Relaxed point defects in MgGeAs2 (I-42d)

Each is one defect in a periodic cell, named by the atoms that it adds and removes. Nearby atoms may have rearranged, and its site needn't be the most stable one. Unless it was free, the lattice is the bulk crystal's, which may come from another functional.

One interstitial Ge atom (As24Ge13Mg12, charge +4), relaxed in r2SCAN:
49
Lattice="-8.9444 2.9815 -5.5499 -2.9815 8.9444 5.5499 2.9815 8.9444 -5.5499" pbc="T T T"
Mg -5.928 11.887 -11.055
Mg -5.96 8.911 -8.388
Mg -5.996 14.936 -8.296
As -4.509 10.608 -7.062
As -7.555 7.405 -6.972
As -7.461 13.243 -6.936
Mg -2.944 9.131 -5.695
Ge -6.184 6.032 -5.567
Ge -5.943 11.905 -5.617
Mg -8.98 8.967 -5.459
Ge -0.025 11.942 -5.474
Ge -2.971 5.957 -5.329
As -4.648 7.533 -4.339
As -4.572 13.364 -4.254
As -7.313 16.419 -4.259
As -7.191 10.379 -4.176
As -7.345 4.496 -4.134
As 1.337 7.461 -4.127
As -1.359 10.418 -4.141
Ge -5.951 14.887 -3.039
Ge -5.969 3.012 -2.818
Ge -0.022 8.941 -2.761
Mg -8.93 11.816 -2.841
Mg -2.955 11.948 -2.797
Ge -5.936 9.027 -2.63
Mg -2.945 5.951 -2.534
As -4.48 4.277 -1.372
As -7.412 7.589 -1.386
As -10.412 10.303 -1.38
As -4.366 10.295 -1.357
As -1.398 13.52 -1.434
As -7.452 13.728 -1.387
As -4.478 16.078 -1.38
As -1.48 7.648 -1.303
As -1.533 1.609 -1.244
Ge -8.914 8.954 -0.052
Mg -6.051 11.75 -0.096
Mg -5.916 5.977 -0.007
Mg 0.005 11.877 -0.016
Ge -2.778 14.843 -0.014
Ge -2.996 8.942 0.117
As -4.279 13.304 1.215
As -1.651 4.486 1.42
As -7.631 10.417 1.41
As -4.367 7.45 1.465
As -1.655 10.491 1.454
Ge -2.95 5.988 2.782
Mg -5.939 9.053 2.786
Ge -3.007 11.807 2.954

One interstitial Ge atom (As24Ge13Mg12, charge +2), relaxed in r2SCAN:
49
Lattice="-8.9444 2.9815 -5.5499 -2.9815 8.9444 5.5499 2.9815 8.9444 -5.5499" pbc="T T T"
Mg -5.783 9.091 -8.077
As -7.27 13.158 -7.059
As -7.49 7.281 -6.896
As -4.289 10.665 -6.808
Ge -5.934 5.951 -5.534
Mg -8.943 9.002 -5.524
Ge -5.873 11.942 -5.508
Ge -0.011 11.927 -5.532
Mg -2.939 8.956 -5.408
As -7.405 16.391 -4.251
As -7.295 4.473 -4.172
As 1.367 7.376 -4.21
As -7.265 10.465 -4.178
As -4.597 13.509 -4.158
As -4.63 7.456 -4.132
As -1.276 10.431 -4.077
Ge -5.911 3.022 -2.794
Mg -8.889 6.009 -2.836
Mg -2.953 5.993 -2.769
Ge 0.058 8.885 -2.766
Ge -5.976 8.957 -2.774
Mg -3 11.934 -2.796
Mg -8.886 11.964 -2.811
Ge -6.028 14.92 -2.806
As -10.435 10.337 -1.476
As -1.494 13.628 -1.451
As -4.573 16.375 -1.477
As -4.42 4.341 -1.398
As -7.479 7.631 -1.384
As -1.468 7.621 -1.382
As -4.474 10.308 -1.412
As -7.438 13.58 -1.377
As -1.57 1.555 -1.336
Mg 0.111 11.744 -0.321
Mg -5.94 6.001 -0.059
Ge -8.996 9.005 -0.069
Ge -2.97 8.993 -0.051
Ge -3.106 15.005 -0.144
Mg -11.882 11.909 -0.007
Mg -5.959 11.92 -0.017
As -4.305 7.494 1.33
As -7.638 10.447 1.341
As -1.616 4.476 1.361
As -1.605 10.494 1.367
As -4.312 13.434 1.369
Ge -1.242 13.449 1.355
Ge -2.948 6.005 2.685
Mg -5.981 8.962 2.662
Ge -3.075 11.837 2.848

One interstitial Ge atom (As24Ge13Mg12, charge +3, atomic moments summing to 0.5 μB), relaxed in r2SCAN:
49
Lattice="-8.9444 2.9815 -5.5499 -2.9815 8.9444 5.5499 2.9815 8.9444 -5.5499" pbc="T T T"
Mg -5.948 11.904 -11.05
Mg -5.959 8.901 -8.365
Mg -5.976 14.939 -8.303
As -4.504 10.579 -7.019
As -7.448 13.238 -6.968
As -7.511 7.367 -6.937
Mg -2.962 9.07 -5.638
Ge -5.957 11.906 -5.613
Ge -6.118 6.014 -5.524
Mg -8.974 8.959 -5.487
Ge -0.006 11.933 -5.489
Ge -2.962 5.975 -5.403
As -4.564 13.366 -4.268
As -7.322 16.408 -4.257
As -4.631 7.489 -4.193
As -7.256 10.429 -4.177
As -1.343 10.409 -4.154
As -7.334 4.48 -4.121
As 1.349 7.443 -4.132
Ge -5.941 14.884 -3.031
Ge -5.97 2.993 -2.784
Ge -0.013 8.924 -2.775
Mg -8.968 11.837 -2.819
Mg -2.963 11.924 -2.808
Ge -5.98 9.052 -2.677
Mg -2.977 5.955 -2.561
As -7.43 7.62 -1.386
As -10.443 10.298 -1.37
As -4.409 10.31 -1.36
As -1.437 13.52 -1.43
As -7.47 13.676 -1.441
As -4.43 16.133 -1.448
As -1.506 1.621 -1.288
As -4.488 4.276 -1.345
As -1.483 7.638 -1.325
Mg 0.017 11.88 -0.05
Mg -5.93 5.997 -0.02
Ge -8.933 8.966 -0.035
Mg -6.016 11.816 -0.034
Ge -2.828 14.833 0.014
Ge -2.983 8.95 0.072
As -1.645 4.484 1.421
As -4.348 7.458 1.427
As -7.63 10.431 1.408
As -1.617 10.468 1.414
As -4.308 13.364 1.375
Mg -5.917 9.051 2.749
Ge -2.97 5.981 2.776
Ge -2.953 11.815 2.9

One interstitial Ge atom (As24Ge13Mg12, charge +1, atomic moments summing to 0.6 μB), loosely relaxed in r2SCAN:
49
Lattice="-8.9444 2.9815 -5.5499 -2.9815 8.9444 5.5499 2.9815 8.9444 -5.5499" pbc="T T T"
Mg -5.841 8.975 -8.186
As -7.383 13.236 -6.994
As -7.54 7.21 -6.861
As -4.393 10.649 -6.916
Ge -5.904 11.964 -5.554
Ge -5.888 5.957 -5.546
Mg -8.93 8.969 -5.493
Mg -2.969 9.003 -5.51
Ge -0.013 11.868 -5.471
Mg -8.8 20.735 -5.434
As -7.361 16.441 -4.309
As -7.247 4.488 -4.152
As -4.547 7.448 -4.15
As 1.294 7.367 -4.21
As -7.234 10.453 -4.185
As -4.579 13.488 -4.201
As -1.352 10.424 -4.05
Ge -6.007 14.978 -2.917
Ge -5.888 2.999 -2.805
Mg -8.895 5.982 -2.806
Mg -2.896 5.965 -2.761
Ge 0.03 8.897 -2.755
Ge -5.908 8.953 -2.795
Mg -8.842 11.975 -2.806
Mg -3.016 11.962 -2.77
As -4.62 16.531 -1.68
As -10.368 10.315 -1.478
As -4.367 4.283 -1.404
As -7.405 7.61 -1.426
As -1.449 7.603 -1.351
As -4.444 10.299 -1.38
As -7.367 13.624 -1.417
As -1.574 13.7 -1.444
As -1.592 1.349 -1.122
Ge -3.244 15.161 -0.262
Mg 0.023 11.883 -0.201
Mg -5.889 5.966 -0.079
Ge -8.895 8.982 -0.082
Ge -2.932 8.982 -0.018
Mg -5.859 12.014 -0.033
As -4.285 7.477 1.326
As -7.571 10.535 1.262
As -1.62 4.455 1.393
As -1.632 10.487 1.433
As -4.183 13.436 1.419
Ge -1.617 13.477 1.401
Mg -5.919 9.044 2.582
Ge -2.95 5.997 2.72
Ge -3.184 11.662 3.009

As in place of one Mg atom (As25Ge12Mg11, charge +2, atomic moments summing to 0.5 μB), relaxed in r2SCAN:
48
Lattice="-8.9444 2.9815 -5.5499 -2.9815 8.9444 5.5499 2.9815 8.9444 -5.5499" pbc="T T T"
Mg -5.883 8.92 -8.274
Ge -3.02 11.832 -8.313
Mg -6.064 14.928 -8.309
As -7.473 7.298 -6.957
As -4.48 10.56 -6.856
As -7.447 13.279 -6.878
Ge -5.994 5.937 -5.617
Mg -3.003 14.9 -5.57
Mg -3.011 8.885 -5.482
Ge -5.968 11.928 -5.504
Ge -0.078 11.979 -5.507
Mg -8.938 14.935 -5.525
Ge -5.922 17.849 -5.49
As -7.408 4.425 -4.163
As -7.337 10.417 -4.167
As -1.366 10.434 -4.153
As -4.701 7.377 -4.134
As 1.433 7.483 -4.14
As -4.6 13.411 -4.141
As -7.29 16.386 -4.129
Mg -2.977 5.965 -2.802
Ge -5.998 8.938 -2.786
Ge 0.027 9.024 -2.772
Mg -8.913 11.975 -2.812
Ge -5.939 14.895 -2.768
Mg -3 17.84 -2.806
Mg -2.993 11.918 -2.749
As -4.502 4.322 -1.451
As -1.552 1.685 -1.396
As -7.487 7.596 -1.414
As -1.472 7.612 -1.45
As -10.379 10.271 -1.386
As -4.492 10.265 -1.394
As -7.437 13.555 -1.387
As -1.463 13.567 -1.4
As -4.478 16.26 -1.364
Ge -2.938 14.923 -0.059
Mg -0.012 5.979 -0.044
Ge -2.967 8.949 -0.042
Mg -5.926 11.953 -0.002
As -4.324 7.467 1.34
As -1.643 4.513 1.366
As -1.626 10.427 1.36
As -7.574 10.454 1.385
As -4.275 13.462 1.389
Ge -3.023 5.98 2.739
Ge -2.944 11.918 2.73
As -2.987 8.936 5.474

Mg in place of one As atom (As23Ge12Mg13, charge +1), loosely relaxed in r2SCAN:
48
Lattice="-8.9444 2.9815 -5.5499 -2.9815 8.9444 5.5499 2.9815 8.9444 -5.5499" pbc="T T T"
Mg -5.847 8.973 -8.318
Mg -5.937 14.892 -8.305
Ge -3.27 12.01 -8.127
As -7.502 7.455 -7.048
As -7.348 13.195 -6.947
As -4.432 10.44 -6.72
Ge -6.231 6.006 -5.599
Mg -8.855 14.886 -5.603
Ge -5.936 11.845 -5.476
Ge -0.012 11.945 -5.5
Ge -5.897 17.825 -5.51
Mg -2.944 8.8 -5.399
As -4.749 7.364 -4.167
As -4.555 13.384 -4.166
As -7.273 16.364 -4.157
As 1.326 7.388 -4.097
As -7.353 10.424 -4.129
As -1.313 10.414 -4.129
Mg -8.89 12.047 -2.879
Mg -3.057 5.945 -2.791
Ge -5.962 8.941 -2.795
Ge 0.016 8.937 -2.757
Ge -5.871 14.898 -2.803
Mg -2.938 11.925 -2.748
As -1.472 1.752 -1.404
As -4.469 4.27 -1.387
As -7.388 7.569 -1.39
As -1.555 7.63 -1.425
As -4.506 10.308 -1.391
As -1.416 13.589 -1.372
As -7.495 13.704 -1.387
As -4.416 16.279 -1.393
As -10.29 10.348 -1.342
Mg -0.403 17.627 -0.306
Mg -6.005 11.952 -0.051
Mg -5.881 5.945 0.02
Mg -0.046 6.025 -0.047
Ge -2.991 8.995 -0.014
Ge -2.972 14.89 -0.014
Mg -9.242 12.355 0.34
As -1.64 10.504 1.343
As -4.382 13.442 1.329
As -1.585 4.488 1.401
As -4.308 7.517 1.422
As -7.687 10.515 1.446
Ge -2.981 12.023 2.705
Ge -2.953 6.016 2.78
Mg -5.959 9.046 2.77

Mg in place of one As atom (As23Ge12Mg13, charge +3), relaxed in r2SCAN:
48
Lattice="-8.9444 2.9815 -5.5499 -2.9815 8.9444 5.5499 2.9815 8.9444 -5.5499" pbc="T T T"
Mg -5.882 8.874 -8.312
Ge -3.016 11.846 -8.104
As -7.564 7.376 -6.997
As -7.375 13.236 -6.987
As -4.515 10.507 -6.822
Ge -6.063 6.102 -5.621
Mg -8.885 14.879 -5.612
Mg -2.908 8.9 -5.468
Ge -5.966 11.924 -5.499
Mg -2.974 14.924 -5.478
Ge -5.921 17.809 -5.522
As -4.697 7.447 -4.172
As -7.344 10.439 -4.183
As -1.287 10.451 -4.16
As -7.281 16.34 -4.163
As -4.582 13.37 -4.12
As 1.279 7.335 -4.026
Mg -8.943 11.992 -2.917
Mg -8.983 6.026 -2.762
Mg -3.02 5.953 -2.794
Ge -0.005 8.941 -2.751
Ge -5.977 8.988 -2.804
Ge -5.875 14.916 -2.801
Mg -2.899 11.928 -2.747
As -1.471 1.71 -1.372
As -7.397 7.585 -1.407
As -1.575 7.653 -1.428
As -4.489 10.319 -1.428
As -7.528 13.649 -1.413
As -1.428 13.601 -1.352
As -4.451 16.251 -1.359
As -4.493 4.332 -1.334
As -10.319 10.352 -1.313
Mg -0.39 17.617 -0.171
Mg -0.059 6.062 -0.067
Mg -5.949 11.957 -0.075
Ge -2.94 3.017 0.048
Ge -3.027 8.992 -0.024
Ge -2.997 14.862 0.015
Mg -9.165 12.309 0.291
As -1.65 10.474 1.314
As -1.603 4.558 1.39
As -4.331 7.521 1.416
As -7.605 10.457 1.414
As -4.383 13.406 1.371
Ge -2.989 11.932 2.7
Ge -2.994 6.039 2.794
Mg -5.942 8.983 2.825

Mg in place of one As atom (As23Ge12Mg13, charge +5), relaxed in r2SCAN:
48
Lattice="-8.9444 2.9815 -5.5499 -2.9815 8.9444 5.5499 2.9815 8.9444 -5.5499" pbc="T T T"
Mg -5.856 8.876 -8.397
Mg -6.246 15.145 -8.056
Ge -2.719 11.535 -7.802
As -7.621 7.381 -7.082
As -7.415 13.197 -6.909
As -4.526 10.472 -6.808
Ge -5.932 6.275 -5.908
Ge -5.941 11.952 -5.454
Mg -8.911 14.858 -5.548
Ge 0.061 11.965 -5.397
Mg -3.02 14.939 -5.446
Mg -2.936 8.868 -5.339
As -7.313 10.381 -4.26
As -7.227 16.341 -4.204
As -4.748 7.286 -4.135
As -1.277 10.445 -4.09
As -4.529 13.341 -4.059
As 1.274 7.345 -3.995
Mg -8.989 11.909 -3.065
Mg -2.98 5.862 -2.798
Ge -5.997 8.957 -2.848
Ge -5.782 14.983 -2.837
Ge -0.024 8.921 -2.708
Mg -2.831 11.929 -2.654
Mg -2.973 17.987 -2.672
As -7.556 13.641 -1.613
As -4.504 10.279 -1.49
As -7.393 7.619 -1.38
As -1.631 7.625 -1.445
As -1.475 1.747 -1.319
As -10.331 10.393 -1.314
As -1.389 13.642 -1.294
As -4.459 16.285 -1.304
As -4.468 4.334 -1.235
Mg -5.883 12.034 -0.231
Mg -0.439 17.61 -0.178
Mg -0.088 6.074 -0.109
Ge -3.092 8.958 -0.055
Ge -8.892 8.915 0.017
Ge -2.983 14.891 0.035
Mg -9.056 12.297 0.075
As -1.71 10.429 1.267
As -4.38 13.389 1.318
As -1.622 4.645 1.417
As -4.406 7.552 1.433
As -7.585 10.568 1.363
Ge -3.037 11.874 2.641
Ge -3.052 6.086 2.784

Mg in place of one As atom (As23Ge12Mg13, charge -1), loosely relaxed in r2SCAN:
48
Lattice="-8.9444 2.9815 -5.5499 -2.9815 8.9444 5.5499 2.9815 8.9444 -5.5499" pbc="T T T"
Mg -5.893 9.005 -8.407
Ge -3.312 12.103 -8.008
As -7.479 7.489 -7.052
As -7.269 13.211 -7.062
As -4.503 10.437 -6.731
Ge -6.192 6.138 -5.475
Mg -2.912 8.862 -5.451
Mg 2.699 9.052 -5.484
Ge -6.026 11.836 -5.472
As 1.293 7.393 -4.195
As -1.283 10.396 -4.15
As -4.618 13.376 -4.176
As -7.331 16.364 -4.222
As -4.638 7.483 -4.1
As -7.408 10.421 -4.061
Mg -8.418 5.443 -3.168
Ge 0.028 8.892 -2.762
Mg -2.949 11.911 -2.799
Mg -8.969 12.034 -2.764
Ge -5.955 14.904 -2.823
Mg -3.037 5.953 -2.721
Ge -5.968 8.961 -2.732
As -1.48 1.671 -1.563
As -7.485 7.553 -1.454
As -1.456 13.593 -1.452
As -4.454 16.282 -1.462
As -4.432 4.242 -1.299
As -1.514 7.623 -1.346
As -4.511 10.348 -1.345
As -7.531 13.721 -1.309
As -10.49 10.485 -1.22
Mg 0.09 11.901 -0.2
Ge -3.007 14.888 -0.075
Ge -2.872 2.941 0.021
Mg -5.944 5.963 -0.014
Ge -8.973 8.96 -0.014
Ge -2.999 8.993 0.008
Mg -6.052 11.955 0.036
Mg -0.068 5.923 0.054
Mg -9.364 12.473 0.455
As -1.591 10.519 1.305
As -4.384 13.45 1.346
As -4.282 7.437 1.36
As -1.424 4.228 1.505
As -7.798 10.55 1.492
Mg -5.955 8.981 2.647
Ge -2.948 12.018 2.69
Ge -2.826 5.968 2.758

Mg in place of one As atom (As23Ge12Mg13, charge -3), loosely relaxed in r2SCAN:
48
Lattice="-8.9444 2.9815 -5.5499 -2.9815 8.9444 5.5499 2.9815 8.9444 -5.5499" pbc="T T T"
Mg -5.991 9.019 -8.559
Ge -3.353 11.752 -8.605
Mg -6.187 14.804 -8.358
As -7.535 7.402 -7.225
As -4.551 10.405 -6.897
As -7.55 13.136 -6.868
Ge -6.276 5.849 -5.836
Mg -2.889 14.776 -5.572
Mg -2.939 8.903 -5.523
Ge -6.001 11.81 -5.537
Mg -8.242 3.761 -4.936
As 1.418 7.646 -4.403
As -4.757 7.352 -4.346
As -1.294 10.445 -4.177
As -4.592 13.33 -4.211
As -7.264 16.387 -4.236
As -7.423 10.378 -4.136
Mg -6.351 5.502 -3.173
Ge -5.941 14.863 -2.857
Mg -3.132 5.831 -2.843
Ge -6.036 8.824 -2.842
Ge -0.036 8.844 -2.842
Mg -2.957 11.88 -2.783
Mg -9.057 11.911 -2.741
Mg -2.841 17.887 -2.634
As -4.664 4.087 -1.562
As -1.594 7.485 -1.471
As -4.538 10.22 -1.455
As -7.485 13.595 -1.497
As -7.473 7.414 -1.409
As -1.486 13.604 -1.414
As -4.465 16.212 -1.409
As -1.174 1.443 -1.188
As -10.518 10.554 -1.004
Ge -2.833 3.008 -0.056
Mg -0.041 5.884 -0.051
Ge -3.024 8.895 -0.062
Mg -6.105 11.867 -0.066
Ge -8.865 8.98 -0.015
Mg -0.009 11.944 -0.035
Ge -2.974 14.904 0.009
As -1.661 10.424 1.283
As -4.416 13.36 1.298
As -4.354 7.438 1.372
As -1.641 4.598 1.531
As -7.54 10.347 1.502
Ge -3.083 11.846 2.699
Ge -2.919 6.148 2.909

Mg in place of one As atom (As23Ge12Mg13, charge +2, atomic moments summing to 0.6 μB), relaxed in r2SCAN:
48
Lattice="-8.9444 2.9815 -5.5499 -2.9815 8.9444 5.5499 2.9815 8.9444 -5.5499" pbc="T T T"
Mg -5.858 8.938 -8.312
Mg -5.955 14.912 -8.306
Ge -3.173 11.963 -8.127
As -7.538 7.424 -7.035
As -7.36 13.209 -6.959
As -4.464 10.469 -6.754
Ge -6.144 6.067 -5.613
Mg -8.866 14.886 -5.608
Ge -5.953 11.873 -5.482
Ge 0.01 11.946 -5.505
Mg -2.932 14.904 -5.488
Ge -5.902 17.821 -5.512
Mg -2.913 8.843 -5.429
As -4.724 7.409 -4.168
As -7.281 16.361 -4.16
As 1.31 7.365 -4.069
As -7.351 10.425 -4.146
As -1.304 10.434 -4.138
As -4.579 13.375 -4.135
Mg -8.909 12.027 -2.899
Mg -3.037 5.949 -2.79
Ge 0.011 8.94 -2.757
Ge -5.97 8.961 -2.789
Ge -5.88 14.916 -2.802
Mg -2.924 11.927 -2.741
As -1.472 1.734 -1.396
As -4.483 4.307 -1.355
As -7.389 7.568 -1.389
As -1.56 7.642 -1.43
As -4.497 10.309 -1.4
As -1.417 13.596 -1.365
As -7.509 13.677 -1.393
As -4.425 16.264 -1.381
As -10.292 10.341 -1.339
Mg -0.415 17.59 -0.293
Mg -0.055 6.042 -0.052
Mg -5.988 11.944 -0.055
Ge -3.001 8.991 -0.016
Ge -2.982 14.874 0
Mg -9.221 12.344 0.317
As -1.639 10.492 1.327
As -4.389 13.426 1.342
As -1.586 4.504 1.393
As -4.312 7.519 1.428
As -7.662 10.5 1.438
Ge -2.988 11.98 2.692
Ge -2.961 6.019 2.78
Mg -5.959 9.028 2.78

Mg in place of one As atom (As23Ge12Mg13, charge +4, atomic moments summing to 0.5 μB), loosely relaxed in r2SCAN:
48
Lattice="-8.9444 2.9815 -5.5499 -2.9815 8.9444 5.5499 2.9815 8.9444 -5.5499" pbc="T T T"
Mg -5.892 8.864 -8.369
Mg -6.168 15.082 -8.174
Ge -2.775 11.609 -7.926
As -7.557 7.358 -7.046
As -4.534 10.507 -6.857
As -7.413 13.228 -6.933
Ge -6.085 6.064 -5.687
Ge -5.95 11.954 -5.473
Mg -8.914 14.871 -5.547
Mg -3.002 14.924 -5.477
Ge -5.917 17.824 -5.549
Mg -2.937 8.896 -5.419
Ge 0.043 11.964 -5.436
As -4.726 7.366 -4.187
As -7.319 10.402 -4.241
As -7.245 16.349 -4.181
As -1.304 10.457 -4.117
As -4.553 13.366 -4.084
As 1.285 7.369 -4.017
Mg -8.945 11.95 -2.989
Mg -3.004 5.941 -2.826
Ge -5.971 8.971 -2.841
Ge -5.85 14.947 -2.796
Ge -0.022 8.941 -2.729
Mg -2.874 11.942 -2.683
Mg -2.96 17.947 -2.687
As -4.494 10.29 -1.454
As -7.532 13.635 -1.52
As -7.39 7.597 -1.414
As -1.599 7.637 -1.436
As -1.491 1.737 -1.348
As -4.463 4.34 -1.303
As -10.32 10.381 -1.319
As -1.408 13.628 -1.308
As -4.453 16.271 -1.33
Mg -5.897 12.026 -0.184
Mg -0.399 17.646 -0.176
Mg -0.055 6.051 -0.122
Ge -3.059 8.971 -0.033
Ge -2.984 14.893 0.036
Mg -9.109 12.304 0.238
As -1.695 10.443 1.315
As -7.551 10.492 1.344
As -4.375 13.408 1.346
As -1.625 4.625 1.39
As -4.376 7.525 1.421
Ge -3.02 11.916 2.687
Ge -3.025 6.069 2.803

Mg in place of one As atom (As23Ge12Mg13, charge -2, atomic moments summing to 0.4 μB), relaxed in r2SCAN:
48
Lattice="-8.9444 2.9815 -5.5499 -2.9815 8.9444 5.5499 2.9815 8.9444 -5.5499" pbc="T T T"
Mg -5.991 9.02 -8.564
Ge -3.426 11.764 -8.576
Mg -6.222 14.903 -8.297
As -7.517 7.406 -7.21
As -4.552 10.391 -6.88
As -7.514 13.134 -6.906
Ge -6.262 5.868 -5.816
Mg -2.903 8.913 -5.526
Ge -5.996 11.808 -5.534
Mg -2.876 14.755 -5.546
Mg -8.21 3.637 -5.023
As -4.717 7.371 -4.355
As 1.384 7.635 -4.387
As -1.291 10.468 -4.174
As -4.617 13.338 -4.198
As -7.277 16.374 -4.24
As -7.412 10.376 -4.136
Mg -6.272 5.539 -3.147
Ge -6.003 8.841 -2.855
Mg -3.106 5.837 -2.838
Ge -0.049 8.86 -2.843
Mg -9.053 11.897 -2.764
Mg -2.982 11.877 -2.779
Ge -5.965 14.867 -2.845
Mg -2.874 17.915 -2.621
As -4.663 4.079 -1.567
As -1.596 7.506 -1.469
As -7.508 13.582 -1.485
As -7.412 7.404 -1.42
As -4.548 10.231 -1.433
As -1.486 13.572 -1.41
As -4.466 16.202 -1.415
As -1.171 1.447 -1.16
As -10.506 10.482 -1.09
Ge -2.837 3.004 -0.06
Mg -0.029 5.92 -0.075
Ge -3.029 8.899 -0.053
Ge -8.881 8.95 -0.034
Mg -6.109 11.88 -0.046
Mg -0.004 11.907 -0.036
Ge -2.972 14.89 -0.004
As -1.667 10.416 1.296
As -4.399 13.358 1.31
As -4.373 7.456 1.391
As -1.653 4.626 1.479
As -7.603 10.38 1.5
Ge -3.061 11.855 2.721
Ge -2.961 6.117 2.889

Mg in place of one Ge atom (As24Ge11Mg13, charge -1, atomic moments summing to 0.5 μB), relaxed in r2SCAN:
48
Lattice="-8.9444 2.9815 -5.5499 -2.9815 8.9444 5.5499 2.9815 8.9444 -5.5499" pbc="T T T"
Mg -5.979 11.917 -11.055
Mg -5.956 8.936 -8.372
As -4.442 10.575 -7.106
As -7.534 13.329 -7.042
As -7.456 7.306 -6.949
Ge -5.955 5.953 -5.572
Mg -3.089 9.008 -5.577
Ge -0.038 11.932 -5.554
Mg -8.946 8.949 -5.54
Mg -5.961 11.923 -5.511
Mg -8.927 14.881 -5.521
Mg -2.949 14.854 -5.464
Ge -5.926 17.854 -5.538
As -7.28 4.458 -4.182
As -4.632 7.45 -4.172
As -1.452 10.491 -4.195
As -7.263 16.367 -4.156
As 1.3 7.49 -4.116
As -7.347 10.322 -4.123
As -4.58 13.492 -4.075
Ge -5.908 2.923 -2.854
Mg -8.964 5.953 -2.815
Mg -2.982 5.961 -2.8
Ge -6.041 8.869 -2.764
Ge -0.083 9.02 -2.794
Mg -8.919 11.836 -2.778
Mg -2.982 17.89 -2.752
Mg -2.998 11.991 -2.723
Ge -5.883 14.948 -2.728
Ge 0.012 14.902 -2.737
As -1.491 1.641 -1.361
As -4.477 4.319 -1.425
As -1.506 7.606 -1.395
As -4.464 10.219 -1.433
As -7.451 13.587 -1.436
As -7.447 7.501 -1.336
As -10.433 10.271 -1.321
As -1.478 13.583 -1.313
As -4.483 16.319 -1.291
Mg -5.924 11.934 -0.116
Ge -2.99 8.931 0.015
Ge -2.989 14.942 0.038
As -7.498 10.428 1.304
As -1.663 4.494 1.359
As -4.321 7.448 1.426
As -1.624 10.405 1.413
As -4.334 13.395 1.369
Ge -2.982 11.911 2.771
